Relaxed point defects in SnGe2Si2 (C2/m)

Each is one defect in a periodic cell, named by the atoms that it adds and removes. Nearby atoms may have rearranged, and its site needn't be the most stable one. Unless it was free, the lattice is the bulk crystal's, which may come from another functional.

One interstitial Ge atom (Ge21Si20Sn10, charge -4), loosely relaxed in r2SCAN+rVV10:
51
Lattice="-4.8579 0 8.6583 -6.6926 10.0965 -0.0007 -6.6926 -10.0965 -0.0007" pbc="T T T"
Ge -8.15 -3.42 0.291
Sn -9.866 1.923 0.719
Sn -9.805 -5.621 0.821
Sn -3.067 0.147 0.879
Sn -9.689 6.158 0.86
Ge -13.858 -0.099 1.132
Ge -7.243 1.979 1.14
Ge -7.196 -6.243 1.233
Ge -7.097 5.977 1.155
Ge -5.795 -1.944 1.333
Sn -9.111 -1.328 1.482
Si -6.713 -4.095 2.291
Si -13.316 -2.088 2.377
Si -6.759 -0.023 2.437
Si -6.677 3.932 2.401
Si -13.33 1.833 2.472
Ge -11.033 -2.074 3.109
Ge -11.024 1.932 3.108
Ge -4.366 3.962 3.078
Ge -11.07 5.918 3.113
Ge -4.362 -0.002 3.161
Si -10.288 -8.111 4.297
Si -10.376 -4.124 4.253
Si -7.987 -4.082 4.278
Si -10.368 -0.073 4.331
Si -10.306 3.911 4.28
Si -10.325 7.978 4.258
Si -7.949 7.993 4.327
Si -7.941 -8.161 4.441
Si -7.994 0.007 4.417
Si -7.943 3.933 4.386
Ge -7.267 -2.072 5.431
Ge -7.259 -6.079 5.521
Ge -7.265 5.963 5.486
Ge -13.982 -0.106 5.605
Ge -7.244 1.97 5.649
Si -11.646 -4.103 6.247
Si -5.016 -2.088 6.179
Si -11.65 3.976 6.225
Si -11.661 -0.015 6.274
Si -4.897 1.992 6.264
Ge -11.171 -2.067 7.484
Ge -4.514 -0.094 7.468
Ge -11.168 1.987 7.531
Ge -11.258 5.986 7.454
Ge -11.157 -6.118 7.555
Sn -8.722 6.675 7.554
Sn -8.505 -1.906 7.741
Sn -8.556 -5.979 7.827
Sn -15.346 -0.434 7.83
Sn -8.579 2.279 7.894

One interstitial Ge atom (Ge21Si20Sn10, charge +1, atomic moments summing to 0.5 μB), loosely relaxed in r2SCAN+rVV10:
51
Lattice="-4.8579 0 8.6583 -6.6926 10.0965 -0.0007 -6.6926 -10.0965 -0.0007" pbc="T T T"
Ge -5.224 4.041 0.043
Sn -9.783 6.059 0.843
Sn -9.658 -2.014 0.887
Sn -3.007 0.028 0.867
Sn -9.768 2.019 0.875
Sn -9.447 -5.998 0.974
Ge -6.867 -6.072 1.163
Ge -7.08 -2.044 1.172
Ge -13.804 0.001 1.156
Ge -7.185 1.96 1.163
Ge -7.206 6.104 1.173
Si -13.353 -2.01 2.429
Si -6.655 -0.032 2.434
Si -6.627 4.029 2.363
Si -6.62 -4.044 2.46
Si -13.321 1.976 2.452
Ge -10.998 -6.05 3.133
Ge -11.034 -2.038 3.097
Ge -4.346 0.021 3.097
Ge -11.02 6.055 3.148
Ge -11.039 2.017 3.163
Si -10.321 8.092 4.234
Si -10.319 -8.089 4.276
Si -10.32 -4.039 4.296
Si -10.336 -0.031 4.258
Si -10.295 4.032 4.295
Si -7.947 -8.083 4.407
Si -7.94 -4.055 4.414
Si -7.961 -0.006 4.396
Si -7.924 4.032 4.373
Si -7.964 8.074 4.397
Ge -7.189 -6.077 5.544
Ge -7.258 -2.019 5.544
Ge -7.225 2.011 5.525
Ge -7.222 6.042 5.527
Ge -13.975 -0.027 5.559
Si -4.951 -1.892 6.171
Si -11.679 -0.113 6.199
Si -4.929 2.025 6.242
Si -11.621 -4.032 6.256
Si -11.577 4.038 6.273
Ge -11.094 -6.059 7.452
Ge -11.132 -2.052 7.518
Ge -4.441 0.035 7.511
Ge -11.236 1.874 7.451
Ge -11.22 6.197 7.461
Sn -8.522 -6.073 7.781
Sn -8.552 -1.992 7.811
Sn -15.251 -0.02 7.832
Sn -8.554 1.994 7.761
Sn -8.53 6.144 7.773

One interstitial Ge atom (Ge21Si20Sn10, charge -1, atomic moments summing to 0.5 μB), loosely relaxed in r2SCAN+rVV10:
51
Lattice="-4.8579 0 8.6583 -6.6926 10.0965 -0.0007 -6.6926 -10.0965 -0.0007" pbc="T T T"
Sn -9.686 -2.124 0.817
Sn -3.021 -3.72 0.878
Sn -9.711 2.146 0.869
Sn -2.863 0.782 1.024
Sn -9.593 -6.41 1.09
Ge -7.104 -2.015 1.129
Ge -7.016 -6.054 1.242
Ge -13.767 0.046 1.237
Ge -7.049 2.072 1.19
Ge -7.116 6.097 1.156
Si -6.575 -0.006 2.346
Si -6.638 -4.008 2.436
Si -13.351 -2.021 2.452
Si -13.241 2.032 2.522
Si -6.668 4.082 2.492
Ge -11.013 -2.003 3.059
Ge -4.291 0.071 3.098
Ge -11.035 6.082 3.143
Ge -11.04 -6 3.217
Ge -10.957 2.041 3.195
Si -10.26 -0.035 4.237
Si -10.317 -3.98 4.306
Si -7.86 0.017 4.289
Si -10.291 4.055 4.345
Si -10.337 8.114 4.251
Si -10.339 -8.036 4.362
Si -7.946 -8.047 4.437
Si -7.942 -3.971 4.395
Si -8.003 8.02 4.389
Si -7.93 4.043 4.475
Ge -7.175 -1.973 5.512
Ge -14.012 -0.081 5.513
Ge -7.223 -5.98 5.569
Ge -7.18 1.988 5.551
Ge -7.236 6.048 5.601
Si -11.65 -0.084 6.137
Si -11.629 -4.04 6.261
Si -4.893 -1.916 6.258
Si -4.917 2.047 6.338
Si -11.581 4.086 6.317
Sn -9.063 1.104 7.157
Ge -12.487 1.888 7.262
Ge -11.198 -2.048 7.471
Ge -11.065 6.144 7.5
Ge -11.141 -6.026 7.556
Ge -4.423 0.046 7.58
Sn -8.607 -1.698 7.716
Sn -8.553 -5.825 7.84
Sn -15.217 0 7.85
Sn -8.454 5.778 7.902
Ge -10.188 3.166 8.263

One interstitial Si atom (Ge20Si21Sn10, charge +2), relaxed in r2SCAN+rVV10:
51
Lattice="-4.8579 0 8.6583 -6.6926 10.0965 -0.0007 -6.6926 -10.0965 -0.0007" pbc="T T T"
Si -5.335 4.038 0.151
Sn -9.775 6.043 0.835
Sn -9.481 -6.033 0.904
Sn -9.667 -2.018 0.861
Sn -3.003 -0.032 0.886
Sn -9.778 1.995 0.861
Ge -13.799 0.01 1.149
Ge -6.887 -6.061 1.162
Ge -7.091 -2.04 1.153
Ge -7.201 1.954 1.176
Ge -7.204 6.109 1.196
Si -6.613 -4.03 2.444
Si -13.335 -1.992 2.433
Si -6.645 -0.037 2.436
Si -13.323 1.987 2.443
Si -6.666 4.023 2.388
Ge -11.028 -6.055 3.102
Ge -11.02 -2.024 3.084
Ge -4.341 0.003 3.108
Ge -11.036 2.02 3.148
Ge -11.015 6.068 3.137
Si -10.31 -0.02 4.243
Si -10.323 -8.089 4.255
Si -10.322 -4.035 4.261
Si -10.306 4.041 4.271
Si -10.302 8.086 4.252
Si -7.945 -8.076 4.4
Si -7.939 -4.043 4.398
Si -7.942 0 4.403
Si -7.938 4.033 4.406
Si -7.941 8.094 4.414
Ge -7.221 -6.064 5.536
Ge -7.243 -2.026 5.546
Ge -7.216 6.051 5.523
Ge -13.945 0.002 5.571
Ge -7.232 2.016 5.553
Si -11.614 -4.026 6.247
Si -4.935 -1.938 6.191
Si -11.625 -0.064 6.192
Si -4.925 2.037 6.231
Si -11.617 4.053 6.233
Ge -11.096 -6.05 7.457
Ge -11.124 -2.031 7.506
Ge -4.447 0.024 7.5
Ge -11.2 1.956 7.483
Ge -11.192 6.141 7.496
Sn -8.525 -6.09 7.789
Sn -8.548 -2.015 7.801
Sn -15.258 -0.036 7.816
Sn -8.532 1.978 7.823
Sn -8.521 6.104 7.78

One interstitial Si atom (Ge20Si21Sn10, charge -2), loosely relaxed in r2SCAN+rVV10:
51
Lattice="-4.8579 0 8.6583 -6.6926 10.0965 -0.0007 -6.6926 -10.0965 -0.0007" pbc="T T T"
Sn -9.661 -2.171 0.779
Sn -9.637 2.168 0.905
Sn -9.695 6.319 0.905
Sn -2.823 0.686 1.018
Sn -9.672 -6.499 1.068
Ge -7.08 -2.028 1.139
Ge -7.076 -6.068 1.225
Ge -13.719 0.028 1.239
Ge -6.947 2.087 1.159
Ge -7.088 6.089 1.174
Si -6.546 -0.002 2.346
Si -6.634 -4.032 2.445
Si -13.317 -2.034 2.461
Si -13.237 2.035 2.514
Si -6.629 4.075 2.512
Ge -10.969 -2.014 3.039
Ge -4.264 0.048 3.112
Ge -11.002 -6.004 3.241
Ge -10.95 2.047 3.202
Ge -11.028 6.043 3.173
Si -10.236 -0.039 4.223
Si -10.284 -3.972 4.31
Si -7.837 0.027 4.29
Si -10.321 8.092 4.265
Si -10.304 -8.052 4.371
Si -7.916 -8.039 4.44
Si -7.92 -3.973 4.417
Si -10.268 4.027 4.402
Si -7.98 8.017 4.387
Si -7.903 4.037 4.486
Ge -7.153 -1.961 5.513
Ge -13.982 -0.081 5.508
Ge -7.137 -5.977 5.579
Ge -7.152 1.983 5.573
Ge -7.218 6.053 5.612
Si -11.615 -0.126 6.129
Si -11.572 -8.066 6.345
Si -11.605 -4.053 6.26
Si -4.87 -1.898 6.268
Si -11.485 4.011 6.424
Sn -9.053 1.102 7.169
Ge -12.415 1.819 7.271
Ge -11.155 -2.074 7.481
Ge -11.082 6.149 7.496
Ge -11.118 -6.037 7.561
Ge -4.341 0.051 7.594
Sn -8.563 -1.735 7.744
Sn -8.528 -5.85 7.828
Sn -15.12 0.022 7.873
Sn -8.484 5.725 7.879
Si -10.118 3.14 8.262

One interstitial Si atom (Ge20Si21Sn10, charge -4), relaxed in r2SCAN+rVV10:
51
Lattice="-4.8579 0 8.6583 -6.6926 10.0965 -0.0007 -6.6926 -10.0965 -0.0007" pbc="T T T"
Sn -9.773 1.789 0.694
Sn -9.734 -6.02 0.761
Sn -3.044 -0.031 0.792
Sn -9.293 5.989 0.952
Ge -7.154 -6.09 1.112
Ge -7.199 -1.997 1.114
Ge -13.828 -0.008 1.135
Ge -7.172 2.013 1.159
Ge -6.223 6.061 1.251
Si -10.475 -3.629 1.529
Sn -9.708 -1.146 1.634
Si -6.707 -4.042 2.36
Si -13.322 -1.978 2.438
Si -6.561 -0.017 2.378
Si -13.372 2.019 2.421
Si -6.58 3.938 2.453
Ge -4.368 -4.046 2.97
Ge -11.039 2.061 3.033
Ge -4.282 -0.064 3.099
Ge -4.282 3.721 3.105
Si -10.318 -4.174 3.997
Ge -11.555 -1.992 4.081
Si -10.269 0.089 4.227
Si -10.375 4.055 4.215
Si -7.987 -4.059 4.341
Si -7.918 0.021 4.343
Si -7.982 4.004 4.348
Si -10.409 7.993 4.284
Si -8.031 8.029 4.308
Si -10.288 -8.251 4.355
Si -7.931 -8.103 4.427
Ge -7.238 6.013 5.421
Ge -13.912 -0.072 5.48
Ge -7.277 -6.041 5.577
Ge -7.394 -2.037 5.57
Ge -7.233 2.01 5.559
Si -11.607 -4.016 6.045
Si -5.075 -2.041 6.217
Si -11.61 -0.012 6.202
Si -11.657 4.061 6.199
Si -4.908 2.02 6.288
Ge -11.158 6.042 7.418
Ge -11.133 -6.003 7.463
Ge -11.206 -2.069 7.464
Ge -4.475 -0.041 7.484
Ge -11.271 2.019 7.485
Sn -15.262 -3.518 7.554
Sn -15.303 -0.536 7.63
Sn -8.657 2.023 7.764
Sn -8.551 -6.024 7.882
Sn -8.627 -2.218 7.906

One interstitial Si atom (Ge20Si21Sn10, charge +1, atomic moments summing to 0.4 μB), loosely relaxed in r2SCAN+rVV10:
51
Lattice="-4.8579 0 8.6583 -6.6926 10.0965 -0.0007 -6.6926 -10.0965 -0.0007" pbc="T T T"
Sn -9.666 -2.04 0.876
Sn -3.014 0.043 0.863
Sn -9.768 2.01 0.884
Sn -9.778 6.06 0.852
Sn -9.492 -6.013 0.985
Ge -6.902 -6.068 1.162
Ge -7.087 -2.045 1.176
Ge -13.81 0.008 1.162
Ge -7.183 1.958 1.158
Ge -7.199 6.114 1.169
Si -6.582 4.034 2.289
Si -13.355 -2.004 2.434
Si -6.659 -0.031 2.436
Si -6.626 -4.045 2.463
Si -13.328 1.985 2.455
Ge -11.033 -2.039 3.094
Ge -4.347 0.022 3.099
Ge -10.999 -6.051 3.151
Ge -11.043 2.023 3.168
Ge -11.024 6.051 3.152
Si -10.323 8.091 4.236
Si -10.32 -8.09 4.288
Si -10.319 -4.036 4.304
Si -10.336 -0.03 4.255
Si -10.278 4.033 4.295
Si -7.898 4.033 4.319
Si -7.944 -8.076 4.42
Si -7.936 -4.054 4.426
Si -7.961 -0.001 4.401
Si -7.964 8.073 4.403
Ge -7.226 2.024 5.519
Ge -7.221 6.031 5.514
Ge -7.172 -6.073 5.561
Ge -7.258 -2.015 5.551
Ge -13.976 -0.026 5.565
Si -4.951 -1.893 6.176
Si -11.677 -0.114 6.198
Si -11.624 -4.032 6.261
Si -4.933 2.028 6.252
Si -11.548 4.039 6.291
Ge -11.092 -6.057 7.461
Ge -11.133 -2.05 7.523
Ge -4.444 0.037 7.517
Ge -11.244 1.875 7.458
Ge -11.216 6.195 7.471
Sn -8.519 -6.076 7.795
Sn -8.554 -1.992 7.818
Sn -15.253 -0.029 7.838
Sn -8.573 2.011 7.753
Sn -8.538 6.108 7.761
Si -10.062 4.036 8.632

One interstitial Si atom (Ge20Si21Sn10, charge -1, atomic moments summing to 0.5 μB), loosely relaxed in r2SCAN+rVV10:
51
Lattice="-4.8579 0 8.6583 -6.6926 10.0965 -0.0007 -6.6926 -10.0965 -0.0007" pbc="T T T"
Sn -9.651 -2.148 0.822
Sn -2.994 -3.757 0.889
Sn -9.646 2.132 0.876
Sn -9.644 -6.47 1.027
Sn -2.846 0.704 1.009
Ge -7.07 -2.031 1.138
Ge -7.054 -6.074 1.242
Ge -13.734 0.034 1.243
Ge -6.974 2.077 1.198
Ge -7.087 6.087 1.168
Si -6.624 -4.03 2.448
Si -6.539 -0.017 2.355
Si -13.317 -2.033 2.46
Si -13.215 2.026 2.518
Si -6.628 4.082 2.509
Ge -10.975 -2.018 3.063
Ge -4.258 0.049 3.115
Ge -10.997 -6.021 3.212
Ge -10.921 2.031 3.192
Ge -11.014 6.05 3.154
Si -10.231 -0.045 4.241
Si -10.276 -3.999 4.308
Si -7.829 0.019 4.299
Si -10.311 8.087 4.258
Si -7.903 -8.061 4.446
Si -10.297 -8.05 4.367
Si -7.904 -3.981 4.426
Si -10.256 4.033 4.369
Si -7.975 8.003 4.393
Si -7.892 4.041 4.484
Ge -7.144 -1.966 5.535
Ge -13.994 -0.1 5.524
Ge -7.165 -5.998 5.59
Ge -7.145 1.992 5.561
Ge -7.196 6.046 5.615
Si -11.63 -0.123 6.132
Si -11.572 -8.055 6.343
Si -11.584 -4.053 6.269
Si -4.858 -1.921 6.267
Si -11.51 4.061 6.373
Sn -9.089 1.131 7.121
Ge -12.457 1.847 7.264
Ge -11.139 -2.061 7.486
Ge -11.04 6.143 7.514
Ge -11.114 -6.037 7.573
Ge -4.386 0.04 7.588
Sn -8.525 -5.851 7.847
Sn -8.55 -1.683 7.766
Sn -15.182 -0.018 7.869
Sn -8.437 5.767 7.9
Si -10.227 3.113 8.252

Ge in place of one Si atom (Ge21Si19Sn10, charge -2), loosely relaxed in r2SCAN+rVV10:
50
Lattice="-4.8579 0 8.6583 -6.6926 10.0965 -0.0007 -6.6926 -10.0965 -0.0007" pbc="T T T"
Sn -9.683 -6.091 0.836
Sn -9.706 -1.999 0.803
Sn -2.984 -0.017 0.821
Sn -9.74 6.091 0.803
Sn -9.757 2.034 1.011
Ge -13.791 0.028 1.148
Ge -7.144 2.02 1.149
Ge -7.157 6.042 1.138
Ge -7.1 -6.085 1.161
Ge -7.134 -2.053 1.227
Si -6.641 -4.08 2.45
Si -6.61 0.002 2.413
Si -13.25 2.02 2.45
Si -6.635 4.025 2.41
Si -6.665 8.06 2.354
Ge -11.07 -2.135 2.983
Ge -11.002 -6.07 3.094
Ge -4.301 -0.008 3.079
Ge -11.014 6.057 3.089
Ge -10.978 1.778 3.372
Si -10.319 -8.095 4.246
Si -10.333 4.012 4.217
Si -10.285 8.071 4.242
Si -10.303 -4.039 4.251
Si -7.939 -8.068 4.371
Si -7.924 -4.037 4.433
Si -7.815 -0.014 4.408
Si -7.945 4.05 4.381
Si -7.921 8.083 4.371
Ge -10.031 -0.882 4.796
Ge -7.215 2.028 5.536
Ge -7.221 6.052 5.544
Ge -7.233 -6.074 5.594
Ge -7.111 -2.032 5.576
Ge -13.956 0.016 5.558
Si -11.593 -4.009 6.232
Si -4.918 2.034 6.231
Si -11.588 4.073 6.22
Si -11.68 0.016 6.278
Si -11.509 8.067 6.256
Ge -11.133 -6.048 7.495
Ge -4.411 0.02 7.501
Ge -11.172 2.039 7.488
Ge -11.09 6.043 7.52
Ge -11.189 -2.004 7.566
Sn -8.584 -1.995 7.744
Sn -15.223 0.086 7.838
Sn -8.572 2.004 7.795
Sn -8.51 6.035 7.815
Sn -8.549 -6.103 7.858
